Relaxed surfaces of NbTe3 (Cmcm)

Miller indices refer to the conventional cell with roughly a = 3.6 Å, b = 13.7 Å, c = 8.7 Å. A slab's termination, or an adsorbate's site, needn't be the most stable one. Unless it was free, the lattice is the bulk crystal's, which may come from another functional.

A (100) slab (8 Nb and 24 Te atoms), relaxed in r2SCAN with the first 16 atoms held:
32
Lattice="8.7408 0 0 0 13.9023 0 0 0 20.2787" pbc="T T F"
Te 6.556 1.199 9.223
Nb 2.185 3.625 9.223
Te 4.942 4.853 9.223
Te 8.169 4.853 9.223
Te 0.572 9.049 9.223
Te 3.798 9.049 9.223
Nb 6.556 10.277 9.223
Te 2.185 12.703 9.223
Te 0.572 2.098 11.056
Te 3.798 2.098 11.056
Nb 6.556 3.326 11.056
Te 2.185 5.752 11.056
Te 6.556 8.15 11.056
Nb 2.185 10.577 11.056
Te 4.942 11.804 11.056
Te 8.169 11.804 11.056
Te 2.185 4.851 6.683
Te 6.556 9.051 6.683
Te 0.369 2.529 6.93
Te 4.001 2.529 6.93
Te 4.739 11.373 6.93
Te 8.372 11.373 6.93
Nb 6.556 3.247 7.675
Nb 2.185 10.656 7.675
Nb 2.185 3.704 12.604
Nb 6.556 10.198 12.604
Te 4.739 4.422 13.349
Te 8.372 4.422 13.349
Te 0.369 9.48 13.349
Te 4.001 9.48 13.349
Te 6.556 2.1 13.595
Te 2.185 11.802 13.595

A (100) slab with N added as an adsorbate (1 N, 8 Nb and 24 Te atoms), relaxed in r2SCAN with the first 16 atoms held:
33
Lattice="8.7408 0 0 0 13.9023 0 0 0 20.2787" pbc="T T F"
Te 2.185 4.851 5.433
Te 6.556 9.051 5.433
Te 0.369 2.529 5.68
Te 4.001 2.529 5.68
Te 4.739 11.373 5.68
Te 8.372 11.373 5.68
Nb 6.556 3.247 6.425
Nb 2.185 10.656 6.425
Te 6.556 1.199 7.973
Nb 2.185 3.625 7.973
Te 4.942 4.853 7.973
Te 8.169 4.853 7.973
Te 0.572 9.049 7.973
Te 3.798 9.049 7.973
Nb 6.556 10.277 7.973
Te 2.185 12.703 7.973
Te 0.535 1.772 9.323
Te 3.835 1.772 9.323
Te 6.556 7.965 9.556
Nb 6.556 3.27 9.705
Te 4.938 11.835 9.701
Te 8.173 11.835 9.701
Nb 2.185 10.619 9.868
Te 2.185 5.321 10.226
Nb 6.556 10.053 11.128
Nb 2.185 2.425 11.468
Te 4.608 3.965 11.865
Te 8.504 3.965 11.865
N 2.185 0.735 12.025
Te 0.394 9.647 12.024
Te 3.977 9.647 12.024
Te 6.556 1.859 12.212
Te 2.185 12.577 12.24

A (100) slab with N added as an adsorbate (1 N, 8 Nb and 24 Te atoms), relaxed in r2SCAN with the first 16 atoms held:
33
Lattice="8.7408 0 0 0 13.9023 0 0 0 20.2787" pbc="T T F"
Te 2.185 4.851 5.433
Te 6.556 9.051 5.433
Te 0.369 2.529 5.68
Te 4.001 2.529 5.68
Te 4.739 11.373 5.68
Te 8.372 11.373 5.68
Nb 6.556 3.247 6.425
Nb 2.185 10.656 6.425
Te 6.556 1.199 7.973
Nb 2.185 3.625 7.973
Te 4.942 4.853 7.973
Te 8.169 4.853 7.973
Te 0.572 9.049 7.973
Te 3.798 9.049 7.973
Nb 6.556 10.277 7.973
Te 2.185 12.703 7.973
Te 0.536 1.919 9.58
Te 3.834 1.918 9.58
Te 6.555 7.907 9.588
Nb 6.556 3.411 9.741
Nb 2.185 10.521 9.712
Te 4.913 12.024 9.656
Te 8.198 12.025 9.656
Te 2.185 5.727 9.87
Nb 6.556 10.16 10.907
Nb 2.186 3.163 11.578
Te 4.706 4.582 11.728
Te 8.406 4.583 11.726
Te 0.373 9.291 11.774
Te 3.998 9.291 11.774
Te 2.186 11.391 12.437
Te 6.556 2.581 12.506
N 2.185 2.264 13.002

A (100) slab (8 Nb and 24 Te atoms), relaxed in r2SCAN with the first 16 atoms held:
32
Lattice="8.7408 0 0 0 13.9023 0 0 0 20.2787" pbc="T T F"
Te 2.185 4.851 5.433
Te 6.556 9.051 5.433
Te 0.369 2.529 5.68
Te 4.001 2.529 5.68
Te 4.739 11.373 5.68
Te 8.372 11.373 5.68
Nb 6.556 3.247 6.425
Nb 2.185 10.656 6.425
Te 6.556 1.199 7.973
Nb 2.185 3.625 7.973
Te 4.942 4.853 7.973
Te 8.169 4.853 7.973
Te 0.572 9.049 7.973
Te 3.798 9.049 7.973
Nb 6.556 10.277 7.973
Te 2.185 12.703 7.973
Te 2.185 6.017 9.566
Te 6.555 7.891 9.572
Te 0.534 1.884 9.66
Te 3.836 1.884 9.66
Nb 6.556 3.38 9.717
Nb 2.185 10.524 9.716
Te 4.905 12.017 9.659
Te 8.206 12.018 9.659
Nb 2.186 3.759 10.891
Nb 6.556 10.148 10.895
Te 4.723 4.645 11.76
Te 8.389 4.645 11.759
Te 0.351 9.265 11.769
Te 4.02 9.265 11.769
Te 6.556 2.546 12.448
Te 2.186 11.368 12.442
